Relaxed point defects in Mg2CdSeS2 (Cmc21)

Each is one defect in a periodic cell, named by the atoms that it adds and removes. Nearby atoms may have rearranged, and its site needn't be the most stable one. Unless it was free, the lattice is the bulk crystal's, which may come from another functional.

One interstitial Cu atom (Cd8CuMg16S16Se8, charge -1), relaxed in r2SCAN+rVV10:
49
Lattice="0 -7.112 6.6439 0 -7.112 -6.6439 12.3793 0 0" pbc="T T T"
S 2.092 -6.024 -4.275
S 10.289 -6.025 -4.281
Se 6.19 -5.761 -4.337
S 4.059 -9.493 -4.137
S 8.32 -9.494 -4.134
Se 0 -9.424 -4.141
Mg 4.007 -4.752 -3.471
Mg 8.375 -4.753 -3.474
Cd 12.378 -4.836 -3.419
Mg 2.119 -8.249 -3.307
Mg 10.26 -8.249 -3.31
Cd 6.187 -8.093 -3.194
S 3.863 -4.797 -1.082
S 8.528 -4.793 -1.086
S 3.991 -11.731 -0.894
S 8.39 -11.73 -0.893
S 2.104 -8.314 -0.875
S 10.276 -8.31 -0.877
S 2.21 -1.196 -0.878
S 10.168 -1.198 -0.878
Se 0.002 -12.034 -0.836
Se 0.006 -4.85 -0.767
Se 6.189 -1.352 -0.662
Se 6.19 -8.068 -0.615
Cd 6.191 -12.975 -0.466
Cd 0 -2.267 -0.171
Mg 2.18 -13.125 -0.06
Mg 10.202 -13.125 -0.066
Cd 12.377 -9.508 -0.086
Mg 4.114 -9.447 -0.047
Mg 8.267 -9.445 -0.05
Mg 2.129 -6.04 -0.027
Mg 10.259 -6.036 -0.027
Mg 4.053 -2.629 -0.012
Mg 8.325 -2.631 -0.007
Cd 6.196 -5.089 0.213
Cu 6.188 -2.986 1.613
S 4.01 -9.569 2.392
S 8.373 -9.57 2.389
S 2.182 -5.987 2.425
S 10.2 -5.984 2.425
Se 0 -9.383 2.57
Se 6.191 -6.084 2.89
Cd 0.002 -4.87 3.153
Cd 6.193 -8.638 3.33
Mg 2.19 -8.269 3.321
Mg 10.189 -8.268 3.321
Mg 4.094 -4.709 3.303
Mg 8.287 -4.709 3.305

One interstitial Cu atom (Cd8CuMg16S16Se8, atomic moments summing to 0.5 μB), relaxed in r2SCAN+rVV10:
49
Lattice="0 -7.112 6.6439 0 -7.112 -6.6439 12.3793 0 0" pbc="T T T"
S 4.081 -9.553 -4.165
S 8.299 -9.554 -4.164
S 2.131 -6.014 -4.225
S 10.252 -6.014 -4.23
Se 6.191 -5.776 -4.173
Se 0.001 -9.413 -4.122
Cd 0.001 -4.857 -3.421
Mg 4.002 -4.699 -3.401
Mg 8.38 -4.701 -3.403
Mg 2.137 -8.262 -3.313
Mg 10.243 -8.262 -3.315
Cd 6.19 -8.209 -3.26
S 3.91 -4.73 -0.985
S 8.475 -4.73 -0.987
S 2.134 -8.292 -0.88
S 10.245 -8.291 -0.882
S 2.178 -1.158 -0.865
S 10.2 -1.16 -0.865
Se 0.002 -11.982 -0.803
S 4.03 -11.771 -0.834
S 8.351 -11.769 -0.833
Se 0.003 -4.848 -0.769
Se 6.189 -8.168 -0.657
Se 6.188 -1.328 -0.727
Cd 6.191 -12.981 -0.207
Cd 12.377 -9.445 -0.096
Cd 0 -2.28 -0.145
Mg 2.155 -13.101 -0.013
Mg 10.227 -13.101 -0.017
Mg 4.078 -9.474 -0.003
Mg 8.301 -9.472 -0.004
Mg 2.128 -6.022 -0.008
Mg 10.256 -6.021 -0.007
Cd 6.193 -5.448 -0.038
Mg 4.037 -2.511 -0.015
Mg 8.34 -2.512 -0.015
Cu 6.191 -3.364 1.768
S 4.033 -9.522 2.433
S 8.349 -9.523 2.432
S 2.156 -5.997 2.441
S 10.227 -5.996 2.442
Se 0 -9.409 2.56
Se 6.193 -5.839 2.679
Cd 0.003 -4.853 3.188
Cd 6.192 -8.448 3.272
Mg 2.157 -8.271 3.335
Mg 10.224 -8.27 3.335
Mg 3.997 -4.729 3.388
Mg 8.387 -4.729 3.39

One interstitial Cu atom (Cd8CuMg16S16Se8, charge +2, atomic moments summing to 0.7 μB), relaxed in r2SCAN+rVV10:
49
Lattice="0 -7.112 6.6439 0 -7.112 -6.6439 12.3793 0 0" pbc="T T T"
Cu 4.237 -7.156 -4.329
S 8.385 -9.572 -4.242
Se 12.319 -9.47 -4.158
S 4.016 -9.393 -4.211
S 2.263 -6.042 -4.218
S 10.195 -6.022 -4.215
Se 6.144 -5.831 -4.159
Cd 12.268 -4.815 -3.419
Cd 6.388 -8.503 -3.276
Mg 10.228 -8.287 -3.306
Mg 8.393 -4.671 -3.29
Mg 1.941 -8.328 -3.219
Mg 3.99 -4.538 -3.213
S 4.035 -11.769 -0.876
S 8.37 -11.797 -0.882
S 10.227 -8.267 -0.88
S 8.356 -4.712 -0.88
S 10.241 -1.162 -0.9
S 2.149 -1.132 -0.877
Se 12.363 -11.942 -0.751
S 2.131 -8.252 -0.834
Se 0.021 -4.873 -0.81
S 4.051 -4.702 -0.821
Se 6.192 -1.267 -0.774
Se 6.201 -8.371 -0.707
Cd 6.214 -12.92 -0.27
Cd 0.004 -2.307 -0.181
Mg 2.144 -13.069 -0.077
Cd 12.354 -9.394 -0.095
Cd 6.225 -5.807 -0.075
Mg 4.037 -2.407 -0.064
Mg 10.222 -13.123 -0.021
Mg 4.03 -9.508 0.013
Mg 8.368 -9.54 0.022
Mg 2.159 -5.978 0.031
Mg 10.24 -6 -0.006
Mg 8.358 -2.424 -0.047
S 10.228 -6.023 2.431
S 4.056 -9.471 2.45
S 8.32 -9.544 2.457
Se 0.037 -9.417 2.549
S 2.146 -5.932 2.463
Se 6.173 -5.767 2.571
Cd 6.209 -8.337 3.209
Cd 12.338 -4.893 3.243
Mg 10.229 -8.29 3.312
Mg 2.155 -8.209 3.327
Mg 4.012 -4.677 3.344
Mg 8.381 -4.725 3.324

One interstitial Cu atom (Cd16CuMg32S32Se16, charge +1), relaxed in r2SCAN+rVV10:
97
Lattice="0 -14.2241 0 -12.3793 -7.112 0 0 -7.112 -13.2878" pbc="T T T"
Mg -8.362 -23.757 -13.257
Mg -8.357 -16.631 -13.285
Mg -4.022 -16.631 -13.285
Mg -10.244 -13.094 -13.277
Mg -2.135 -13.094 -13.277
Mg -4.016 -9.532 -13.256
S -10.227 -20.195 -10.852
S -2.152 -20.194 -10.852
S -8.337 -23.741 -10.826
Se -12.375 -23.605 -10.757
S -8.345 -16.629 -10.842
S -4.035 -16.63 -10.842
S -10.229 -13.078 -10.842
S -2.15 -13.078 -10.842
S -4.042 -9.518 -10.826
Se -0.005 -9.381 -10.757
Se -6.19 -20.033 -10.706
Se -6.19 -12.933 -10.724
Cd -6.19 -22.602 -10.062
Cd -12.376 -19.054 -10.092
Cd -0.004 -19.054 -10.092
Cd -6.19 -15.503 -10.087
Mg -10.23 -22.467 -9.97
Mg -8.36 -18.907 -9.974
Mg -4.021 -18.908 -9.974
Mg -10.236 -15.354 -9.978
Mg -2.144 -15.354 -9.978
Mg -8.354 -11.797 -9.967
Mg -4.026 -11.797 -9.967
Mg -2.149 -8.242 -9.969
S -10.232 -22.467 -7.527
S -8.355 -18.915 -7.522
S -4.024 -18.915 -7.522
S -10.241 -15.344 -7.529
S -2.137 -15.344 -7.529
S -8.346 -11.79 -7.523
S -4.033 -11.79 -7.524
S -2.146 -8.243 -7.527
Se -6.189 -15.514 -7.416
Se -12.376 -11.947 -7.433
Se -0.004 -11.947 -7.433
Se -6.19 -8.386 -7.4
Cd -12.372 -23.613 -6.77
Cd -6.19 -20.041 -6.819
Cd -6.189 -12.935 -6.832
Cd -0.006 -9.389 -6.77
Mg -10.242 -20.198 -6.655
Mg -8.37 -16.629 -6.713
Mg -4.008 -16.629 -6.713
Mg -10.224 -13.071 -6.653
Mg -2.155 -13.071 -6.653
Mg -8.353 -9.514 -6.652
Mg -4.026 -9.514 -6.652
Mg -2.138 -5.974 -6.655
Cu -6.188 -17.593 -4.362
S -10.269 -20.216 -4.211
S -8.269 -16.682 -4.221
S -4.108 -16.683 -4.221
S -10.194 -13.102 -4.206
S -2.184 -13.101 -4.206
Se -6.19 -12.783 -4.156
S -8.366 -9.485 -4.203
S -4.013 -9.486 -4.203
S -2.109 -5.992 -4.211
Se -12.332 -16.513 -4.108
Se -6.19 -5.786 -4.101
Se -0.047 -2.289 -4.108
Cd -12.343 -11.963 -3.433
Cd -0.036 -11.963 -3.433
Cd -6.19 -8.479 -3.402
Mg -8.443 -18.982 -3.259
Mg -10.205 -15.362 -3.314
Mg -2.172 -15.361 -3.314
Cd -6.187 -15.188 -3.259
Mg -8.377 -11.754 -3.313
Mg -4.002 -11.754 -3.313
Mg -10.28 -8.256 -3.317
Mg -2.099 -8.256 -3.316
Mg -3.936 -4.759 -3.259
S -10.212 -15.366 -0.888
S -2.166 -15.365 -0.887
S -8.339 -11.796 -0.878
S -4.04 -11.796 -0.878
S -10.239 -8.249 -0.882
S -2.14 -8.25 -0.882
S -8.349 -18.919 -0.848
Se -12.372 -11.955 -0.786
Se -0.007 -11.955 -0.786
Se -6.189 -8.383 -0.775
S -4.03 -4.695 -0.848
Se -6.189 -15.477 -0.683
Cd -12.371 -16.505 -0.12
Cd -6.189 -12.883 -0.059
Cd -6.189 -5.826 -0.083
Cd -0.008 -2.281 -0.12
Mg -10.219 -13.086 -0.004
Mg -2.16 -13.086 -0.003
